Relaxed crystal structures

YbSi3 (I4/mmm), relaxed in r2SCAN:
{"group": "I4/mmm", "cell": {"a": 7.143, "c": 10.67}, "sites": [["Yb", "4d", 0, 0.5, 0.25], ["Yb", "4e", 0, 0, 0.1708], ["Si", "8i", 0.3283, 0, 0], ["Si", "16m", 0.1863, 0.1863, 0.3864]]}

CeScSi (I4/mmm), relaxed in r2SCAN:
{"group": "I4/mmm", "cell": {"a": 4.307, "c": 16.01}, "sites": [["Ce", "4e", 0, 0, 0.1777], ["Sc", "4c", 0, 0.5, 0], ["Si", "4e", 0, 0, 0.3798]]}

LaScSi (I4/mmm), no spin, relaxed in r2SCAN:
{"group": "I4/mmm", "cell": {"a": 4.355, "c": 16.144}, "sites": [["La", "4e", 0, 0, 0.1766], ["Sc", "4c", 0, 0.5, 0], ["Si", "4e", 0, 0, 0.3823]]}

ThSiS (I4/mmm), no spin, relaxed in r2SCAN:
{"group": "I4/mmm", "cell": {"a": 3.911, "c": 17.221}, "sites": [["Th", "4e", 0, 0, 0.137], ["Si", "4c", 0, 0.5, 0], ["S", "4e", 0, 0, 0.3117]]}
